Relaxed structures: amorphous Ge21As9Se61Te9

A learned potential made each cell by melting and quenching, and DFT then relaxed it at 0 K.

A cell of the glass, with its volume free (As8Ge21Se60Te9), relaxed in r2SCAN+rVV10:
98
Lattice="14.449 0 0 0 14.449 0 0 0 14.449" pbc="T T T"
Se 2.039 2.918 0.396
Se 1.015 10.028 0.406
Se 11.89 11.383 0.491
Te 8.641 3.438 0.613
Se 12.044 7.006 0.678
Ge 1.414 5.243 0.795
Se 3.279 6.764 0.755
Se 13.788 0.198 0.861
As 8.551 13.955 0.884
Ge 2.951 10.913 1.427
Se 6.434 11.361 1.585
Se 9.864 7.75 1.69
Se 2.807 13.316 1.668
Se 7.515 1.497 1.767
As 12.052 13.322 1.927
Te 13.239 3.424 2.44
Se 6.591 7.631 2.403
Ge 4.61 6.326 2.648
Ge 0.685 13.874 2.66
Se 5.442 4.099 2.831
Se 0.803 4.875 3.06
Ge 5.783 9.722 3.166
As 11.756 5.273 3.503
Se 13.126 8.516 3.53
Se 3.419 9.806 3.468
Ge 10.722 8.831 3.593
Se 9.91 11.106 3.575
Se 13.61 12.334 3.555
As 3.284 1.688 3.794
Se 9.997 3.63 3.996
Te 4.615 13.804 4.112
Se 1.087 0.948 4.427
Se 3.657 6.559 4.824
Ge 4.923 4.563 5.109
Te 8.622 13.977 5.331
Se 9.623 7.71 5.377
Se 6.354 10.34 5.4
Ge 8.468 11.387 5.45
Se 12.807 5.186 5.709
Ge 13.802 9.273 5.682
Se 1.09 10.909 5.816
Se 12.334 1.164 5.944
Se 3.598 2.743 5.964
Ge 11.335 3.358 5.953
Te 6.17 0.515 6.126
Se 7.082 4.849 6.09
Se 12.143 10.54 6.736
Se 0.283 7.695 7.21
Ge 10.361 9.06 7.17
Se 8.989 10.933 7.746
Ge 1.541 9.654 7.8
Se 10.175 4.003 7.888
Se 3.874 9.308 7.894
Ge 6.558 5.852 8.187
As 5.417 13.281 8.276
Te 12.708 0.821 8.399
As 9.406 1.8 8.401
Se 4.256 5.423 8.502
Se 7.073 8.168 8.454
Se 0.283 2.45 8.557
Se 7.04 2.37 8.683
Se 10.858 7.641 9.032
Se 4.194 0.724 9.187
Ge 3.728 7.529 9.461
Se 0.662 10.975 9.567
Se 7.382 13.28 9.586
Se 7.927 5.069 9.969
Ge 8.684 7.324 10.075
Se 1.565 7.217 10.367
Te 12.742 4.462 10.507
Te 11.474 10.427 10.51
As 7.218 1.039 10.714
Se 9.603 1.532 10.801
Ge 0.813 2.082 10.859
Se 2.758 3.425 10.961
Se 4.193 11.87 11.066
Ge 3.446 14.11 11.197
Se 12.134 12.76 11.323
Se 1.082 14.233 11.332
Se 4.853 8.147 11.442
Ge 2.101 10.674 11.456
Se 10.816 5.346 11.854
Se 12.938 8.886 11.928
Se 13.434 2.646 12.211
As 2.554 8.312 12.283
Te 8.767 8.188 12.585
Se 8.641 11.685 12.824
Se 7.36 3.542 12.892
Ge 11.283 7.462 12.904
Ge 3.621 2.873 13.114
Se 4.436 0.637 13.155
Se 0.88 11.756 13.254
Ge 10.792 12.678 13.261
Se 7.311 13.579 13.285
Se 5.305 4.559 13.473
Se 0.008 6.22 13.711
Se 10.457 0.437 14.162
Se 4.848 10.692 14.446

A cell of the glass, with its volume free (As10Ge21Se62Te9), relaxed in r2SCAN+rVV10:
102
Lattice="14.6693 0 0 0 14.6693 0 0 0 14.6693" pbc="T T T"
Se 2.211 2.974 0.253
Te 3.183 13.752 0.367
As 7.865 3.304 0.573
As 4.27 4.192 0.599
Se 1.582 8.64 0.684
Ge 8.436 11.47 0.929
Se 12.279 13.688 1.007
Se 11.751 4.238 1.184
Se 5.722 2.433 1.362
Se 6.957 13.256 1.386
Se 7.535 9.338 1.578
Se 7.934 5.421 1.78
Se 11.187 7.585 2.035
Te 8.889 1.391 2.141
Se 10.332 11.405 2.373
Ge 10.208 5.434 2.464
Ge 3.161 8.904 2.482
Te 0.49 11.659 2.512
Se 4.74 7.152 2.625
Ge 9.599 9.182 2.733
As 3.428 5.115 2.83
Se 4.451 10.872 2.875
Se 0.751 14.109 3.154
Ge 13.046 14.457 3.165
Se 3.752 0.569 3.482
Se 12.738 2.074 3.721
Se 6.796 12.877 3.761
Ge 10.381 2.355 3.995
Se 13.97 5.78 4.203
Se 4.958 4.08 4.32
Se 10.241 4.622 4.712
Se 1.966 8.823 4.699
Se 1.207 2.549 4.781
Se 12.165 12.958 4.8
Te 5.745 0.3 4.946
Se 12.88 9.546 4.865
Se 9.234 8.514 4.988
As 1.139 11.122 5.013
As 6.83 8.833 5.113
Te 3.582 11.927 5.086
Ge 14.455 7.795 5.237
Se 9.523 1.016 5.791
Ge 3.269 3.271 5.788
Ge 0.304 4.43 5.934
Ge 11.464 14.514 6.448
Se 6.651 10.739 6.643
Se 1.874 14.323 6.636
Se 6.886 7.046 6.707
Se 2.327 5.221 6.815
Se 9.938 10.816 6.808
Ge 11.924 9.515 7.041
Se 4.38 1.864 7.268
Se 4.668 7.517 7.282
Se 11.195 7.323 7.538
Se 0.428 7.738 7.514
Se 13.222 0.866 7.646
As 14.516 13.399 7.59
Se 13.381 4.218 7.783
Ge 5.148 9.688 8.15
Se 3.117 10.907 8.328
Ge 13.263 6.512 8.378
Te 10.733 12.732 8.406
Se 13.327 10.503 8.704
As 2.677 0.138 8.856
Se 10.354 2.55 9.019
Se 6.699 4.075 8.958
Te 8.254 13.684 9.205
Se 1.434 2.179 9.319
Se 0.779 13.282 9.748
Ge 8.684 3.693 10.222
Se 3.439 5.713 10.194
Se 5.868 9.717 10.414
Ge 9.685 0.797 10.496
Se 10.085 9.434 10.475
Ge 12.482 9.26 10.561
Ge 3.723 10.78 10.635
Se 9.792 5.715 10.747
Se 13.383 7.03 10.708
Ge 5.272 4.369 10.839
As 7.71 6.95 11.24
Se 4.049 13.004 11.368
Se 0.788 1.643 11.518
Se 2.024 9.445 11.644
Se 11.516 14.497 11.609
Se 4.532 2.302 11.752
Se 8.277 2.072 11.933
Se 2.282 5.426 12.219
Te 12.778 3.646 12.347
Se 13.106 10.532 12.462
Ge 2.427 3.069 12.554
Se 6.538 5.326 12.602
Ge 9.754 9.586 12.827
Se 8.906 11.766 13.293
As 11.561 1.557 13.374
Se 8.162 7.924 13.396
Te 10.758 5.105 13.532
As 5.127 12.772 13.543
Ge 2.428 10.284 13.821
Se 1.389 12.439 13.805
Se 11.857 9.135 13.888
Se 4.807 10.423 14.023
Se 13.495 0.637 14.453

A cell of the glass, with its volume free (As8Ge21Se60Te9), relaxed in r2SCAN+rVV10:
98
Lattice="14.5878 0 0 0 14.5878 0 0 0 14.5878" pbc="T T T"
Se 12.998 1.518 0.068
Se 1.985 14.292 0.062
Se 5.072 6.208 0.176
Ge 2.667 1.942 0.451
Se 5.022 2.14 0.772
Ge 14.203 3.38 0.963
Ge 12.695 6.638 1.308
Se 0.422 7.329 1.464
Ge 5.165 12.236 1.672
Se 6.702 10.395 1.81
Se 12.1 11.7 1.996
Ge 10.148 13.055 1.958
Te 8.262 3.249 2.244
Se 1.512 2.852 2.301
Se 10.654 0.781 2.374
Se 12.66 4.476 2.377
Se 0.139 9.443 2.428
Se 3.07 11.464 2.395
Se 11.411 8.088 2.628
Te 6.475 5.14 3.091
Se 5.387 14.102 3.077
Se 8.648 12.708 3.749
As 3.026 13.562 3.709
Se 8.187 6.936 3.879
Se 4.627 7.736 4.12
As 13.158 8.784 4.15
Ge 9.377 0.296 4.325
Se 13.502 1.323 4.276
Se 7.774 2.039 4.488
Te 12.23 11.215 4.585
Se 1.414 6.312 4.738
Se 3.867 2.482 4.921
Ge 6.673 8.144 5.275
Se 6.866 10.489 5.381
Se 10.541 3.717 5.51
Te 0.89 11.949 5.452
Te 12.091 5.715 5.845
Se 3.353 12.655 5.882
Ge 11.96 1.855 5.985
Ge 3.264 7.183 5.971
As 0.442 1.098 6.169
Se 0.693 4.656 6.25
Se 5.446 1.043 6.374
Se 10.55 14.571 6.37
Ge 2.888 3.778 6.591
Se 14.387 13.548 7.083
Se 3.025 9.202 7.179
Se 10.405 6.909 7.331
Se 4.212 5.577 7.412
Se 7.18 13.827 7.469
Se 6.945 7.703 7.61
Ge 7.325 10.095 7.671
Se 13.506 2.177 7.764
Se 13.099 9.167 7.801
Se 9.558 10.832 7.891
Te 7.863 3.375 8.015
Ge 4.544 1.408 8.548
Se 2.433 2.477 8.524
As 1.679 8.222 8.906
Ge 11.793 7.655 9.115
Se 5.698 10.757 9.244
Se 0.097 9.972 9.325
Se 12.094 12.222 9.331
Ge 6.062 13.108 9.38
As 9.164 14.379 9.636
Se 6.029 2.836 9.731
Se 3.905 14.024 9.689
Se 9.483 3.821 9.949
As 9.781 11.988 10.047
Se 13.196 6.311 10.492
As 12.713 14.17 10.578
Se 5.05 7.618 10.864
Se 10.384 8.517 10.856
Ge 2.989 8.865 10.881
Se 7.353 13.944 11.197
Te 0.827 1.736 11.32
Se 3.276 11.146 11.526
Te 8.541 5.453 11.64
Se 10.662 0.077 11.664
Se 3.902 4.135 11.978
Ge 12.12 7.583 12.227
Se 13.833 12.961 12.424
Se 6.919 10.179 12.507
Ge 3.967 6.576 12.684
Se 1.937 7.745 12.741
Ge 1.923 3.243 13.076
Se 7.749 3.633 13.32
Se 13.348 9.306 13.337
Ge 0.077 0.371 13.409
As 4.715 10.627 13.421
Te 11.508 11.113 13.473
Se 0.355 4.862 13.79
Ge 5.491 3.997 13.929
Se 11.471 6.026 13.92
Se 5.137 12.926 13.987
Se 9.828 9.306 14.412
Se 9.011 13.025 14.426
Ge 8.041 10.818 14.474

A cell of the glass, with its volume free (As10Ge21Se62Te9), relaxed in r2SCAN+rVV10:
102
Lattice="14.9063 0 0 0 14.9063 0 0 0 14.9063" pbc="T T T"
Se 1.703 6.827 0.009
Se 4.04 6.956 0.251
Te 7.288 1.515 0.452
Se 2.442 10.143 0.48
Se 1.298 13.578 0.812
Se 12.966 9.714 0.88
Se 9.437 0.441 1.311
Se 1.796 3.219 1.297
As 9.891 6.807 1.251
Se 5.743 11.515 1.471
Se 13.661 1.545 1.968
Ge 11.03 8.87 2.042
Se 14.324 6.411 2.071
Se 9.489 10.687 2.232
Ge 3.802 10.477 2.387
As 7.755 7.656 2.46
Se 6.668 5.468 2.629
Se 5.027 14.27 2.583
Ge 2.658 13.972 2.675
Se 10.679 5.136 2.792
Ge 0.596 4.52 2.898
Se 12.328 0.122 3.206
Ge 12.542 6.289 3.691
Se 2.381 11.839 3.721
Se 13.868 3.067 3.842
Se 4.346 8.644 3.798
Se 2.207 0.814 4.234
Se 11.769 8.488 4.24
Te 13.151 11.331 4.151
Se 0.445 8.687 4.31
Se 5.791 2.448 4.464
Se 2.193 5.216 4.521
Te 14.251 13.855 4.466
Ge 4.53 0.474 4.676
Se 8.399 7.663 4.801
Ge 7.19 5.635 4.949
Se 8.459 0.357 5.365
Te 5.593 10.049 5.526
Ge 0.764 6.765 5.635
Se 8.709 3.994 5.693
As 0.004 10.502 5.867
Te 13.375 5.535 6.061
Se 5.212 5.798 6.291
As 7.228 2.197 6.384
Se 11.68 2.17 6.551
As 2.891 12.881 6.668
Se 4.904 14.272 6.735
Se 11.492 13.323 6.859
Ge 10.167 0.37 6.976
Se 3.862 10.735 7.231
Se 14.856 0.751 7.475
Se 1.882 7.627 7.537
Se 7.945 11.951 7.595
Te 11.202 9.453 7.679
Se 13.685 9.838 7.892
As 14.675 13.284 7.964
Ge 10.233 11.813 8.2
Ge 6.136 6.162 8.436
Se 8.034 7.601 8.449
Ge 11.183 2.618 8.819
Se 1.983 12.854 8.901
Se 10.455 4.852 8.982
Se 9.406 1.049 9.133
Se 1.724 4.183 9.113
Ge 0.962 6.408 9.359
Se 6.64 4.144 9.599
Se 13.515 6.526 9.586
Se 4.459 7.39 9.631
Ge 14.402 0.882 9.783
Ge 7.703 12.372 9.929
Se 13.691 13.567 10.177
Se 12.863 2.519 10.517
Se 6.606 14.397 10.452
Ge 8.762 4.579 10.611
Se 9.986 12.222 10.552
As 8.04 8.237 10.775
Se 6.09 10.902 10.826
Se 1.598 1.067 10.942
As 4.723 12.919 10.943
Ge 1.604 3.39 11.338
Se 1.569 7.436 11.408
Ge 14.098 7.641 11.59
Te 5.853 7.128 11.721
Se 13.476 9.919 11.91
Se 9.202 6.473 11.99
Se 9.183 2.776 12.092
Se 3.445 3.989 12.754
Se 14.736 4.016 12.795
Se 4.672 12.904 13.346
Se 12.847 6.677 13.371
Te 4.013 0.416 13.582
Se 9.889 9.322 13.566
Ge 12.237 8.948 13.681
Se 1.488 0.213 13.925
As 4.001 9.073 13.929
Se 8.166 12.722 13.922
As 9.906 14.425 14.018
Te 8.149 3.824 14.239
Ge 1.664 4.553 14.233
Se 11.653 12.808 14.599
Se 6.169 9.714 14.862
Ge 9.828 11.337 14.853

A cell of the glass, with its volume free (As8Ge21Se60Te9), relaxed in r2SCAN+rVV10:
98
Lattice="14.4863 0 0 0 14.4863 0 0 0 14.4863" pbc="T T T"
Se 13.205 6.501 0.028
Ge 11.389 4.948 0.081
Se 3.542 3.691 0.384
Ge 11.461 7.998 0.664
Se 9.67 6.424 0.795
Se 13.59 11.791 0.816
Se 8.139 14.195 0.83
Te 8.751 9.946 0.889
Ge 5.783 3.762 1.125
Ge 2.107 9.429 1.079
Te 2.466 12.178 1.158
Se 4.171 8.352 1.263
Se 11.428 2.976 1.486
Te 5.254 12.295 1.521
Ge 13.764 2.806 1.63
Se 6.418 5.845 2.018
Se 0.324 0.689 2.171
As 8.121 1.474 2.529
Se 11.054 14.238 2.457
Ge 13.254 13.416 2.567
Se 5.797 1.968 2.695
Ge 13.455 10.264 2.655
Se 0.732 8.688 2.822
Ge 4.98 10.019 2.807
Se 11.616 8.808 2.921
Se 0.231 4.46 3.054
Se 6.971 9.093 3.7
Se 5.297 5.264 4.174
Se 11.07 5.51 4.343
Se 13.564 11.904 4.397
Se 7.853 14.458 4.407
Ge 10.021 13.499 4.473
Se 3.568 10.528 4.625
Se 9.758 11.154 4.586
Te 3.159 6.521 4.662
Ge 13.174 4.572 4.859
As 7.387 11.089 5.085
Se 13.106 2.278 5.48
As 3.509 2.681 6.012
As 4.188 8.567 6
Se 14.475 6.016 6.191
Te 1.482 14.031 6.215
Se 9.255 2.641 6.307
Se 8.068 6.147 6.327
Se 5.588 3.443 6.374
Ge 10.053 4.875 6.388
Se 11.224 13.78 6.496
Se 3.849 0.422 6.644
Se 11.466 8.616 6.77
Ge 11.29 1.622 6.92
Se 7.577 9.943 7.179
Se 2.288 8.585 7.506
Ge 12.751 6.902 7.606
Se 0.218 1.005 7.832
Se 7.076 13.728 7.83
Se 4.267 11.713 7.909
Se 2.382 3.971 8.306
Se 11.422 5.023 8.292
As 8.627 11.853 8.314
Ge 7.587 6.032 8.648
Se 5.33 6.78 8.75
Te 11.658 10.541 8.815
Ge 2.992 10.187 9.138
Se 11.243 1.64 9.317
Ge 4.284 4.819 9.486
Se 14.138 7.476 9.457
As 5.567 12.969 9.541
Te 5.85 2.724 9.705
Se 8.877 7.74 9.659
Se 8.009 4.046 9.898
Se 0.344 14.328 9.874
Se 0.945 10.868 10.171
As 7.134 11.143 10.196
Se 13.912 3.763 10.427
Ge 12.513 14.38 10.415
Ge 1.737 3.598 10.63
Te 12.328 8.676 10.755
Se 11.374 12.409 10.824
Se 4.131 9.529 11.176
Se 3.052 5.425 11.451
Se 8.466 0.386 11.6
Se 2.509 1.631 11.655
Se 8.912 7.023 11.902
Ge 2.136 10.388 12.124
Te 8.092 12.383 12.283
Ge 13.04 2.87 12.45
Se 10.99 4.114 12.395
Se 12.553 0.591 12.711
As 4.389 2.717 12.739
Se 6.853 7.439 12.891
Se 2.23 12.563 13.144
Se 4.988 0.448 13.374
Ge 7.268 1.028 13.546
Se 0.962 8.917 13.568
Se 6.954 9.715 13.593
Se 10.838 9.899 13.845
Se 7.506 3.381 13.96
Se 0.195 3.55 14.04

A cell of the glass, with its volume free (As10Ge21Se62Te9), relaxed in r2SCAN+rVV10:
102
Lattice="14.7255 0 0 0 14.7255 0 0 0 14.7255" pbc="T T T"
Ge 2.89 8.37 0.526
Se 0.026 6.471 0.633
Se 12.48 7.134 0.629
Se 8.738 4.436 0.712
Se 4.777 9.746 1.013
Se 9.364 8.692 1.142
Se 2.783 13.188 1.228
Se 3.143 6.12 1.27
Se 8.019 0.514 1.611
Se 4.987 3.253 1.556
Te 10.454 1.216 1.73
Se 1.21 9.559 1.656
Ge 11.232 10.065 1.729
Se 14.181 0.332 1.821
Se 12.71 3.756 1.861
Ge 3.067 11.001 2.14
Se 10.372 12.115 2.607
Se 1.42 3.587 2.707
As 14.423 5.27 2.709
Ge 6.551 1.958 2.834
Ge 8.243 5.153 2.922
Se 6.745 7.016 2.864
Ge 1.154 13.787 2.866
As 8.456 8.627 3.424
As 14.647 1.913 3.619
Se 6.869 10.453 3.566
Se 12.474 9.416 3.668
Ge 11.528 3.91 3.93
Se 10.202 5.914 4.032
Se 5.182 0.455 4.08
Se 0.556 11.799 4.077
Se 10.78 1.655 4.209
Se 7.516 3.435 4.409
Se 1.856 0.654 4.451
Ge 11.297 11.277 4.629
Te 2.983 11.404 4.723
Se 8.777 13.81 4.79
As 4.747 5.44 5.014
Ge 7.929 11.658 5.321
Se 12.256 13.276 5.517
Se 3.86 7.698 5.652
Ge 6.736 14.479 5.748
Se 12.969 4.069 5.834
Se 0.702 6.947 5.828
Se 3.277 3.797 5.98
Se 9.719 10.302 6.163
Te 12.931 6.574 6.257
Se 6.109 12.37 6.695
Se 6.402 5.569 6.795
Se 13.911 10.202 7.073
Se 6.935 1.404 7.435
As 1.102 8.684 7.447
Se 14.193 1.243 7.559
Ge 5.208 7.462 7.576
Se 10.643 1.993 7.845
As 11.889 13.015 7.897
Se 6.603 9.293 8.15
Te 4.203 3.636 8.381
Se 9.549 13.021 8.366
Ge 8.891 0.585 8.551
Se 10.898 8.232 8.698
Se 2.994 1.47 8.825
As 12.308 0.601 8.879
Se 3.257 10.954 8.899
Ge 13.031 9.316 9.084
Ge 0.77 2.183 9.349
Se 0.521 4.526 9.426
Se 0.599 13.331 9.549
Te 11.557 5.919 9.559
Se 0.163 7.983 9.624
Se 4.069 7.299 9.681
Se 7.519 4.288 9.801
Ge 4.932 9.554 9.852
Se 12.301 10.884 10.719
Ge 2.371 12.235 10.673
Se 8.411 0.464 10.868
Ge 9.311 5.488 10.857
Ge 14.078 12.318 11.334
Ge 8.041 2.699 11.504
Se 0.388 1.348 11.574
Se 4.092 13.572 11.551
As 0.674 4.958 11.816
Se 8.322 7.404 11.814
Se 6.069 10.22 11.814
Se 10 3.757 12.357
Se 2.811 3.976 12.42
Se 1.139 11.161 12.414
Se 13.965 3.173 12.534
Te 10.454 8.653 12.539
Te 9.28 11.775 12.501
Te 12.249 6.566 12.77
Te 12.794 14.091 12.753
Se 2.643 7.918 12.909
As 4.49 11.701 13.026
Se 6.384 2.21 13.122
Se 5.932 6.036 13.529
Ge 3.583 5.848 13.629
As 11.177 12.598 14.151
Se 6.127 13.035 14.215
Se 12.512 10.624 14.517
Ge 6.532 4.022 14.632
Se 7.788 11.42 14.551
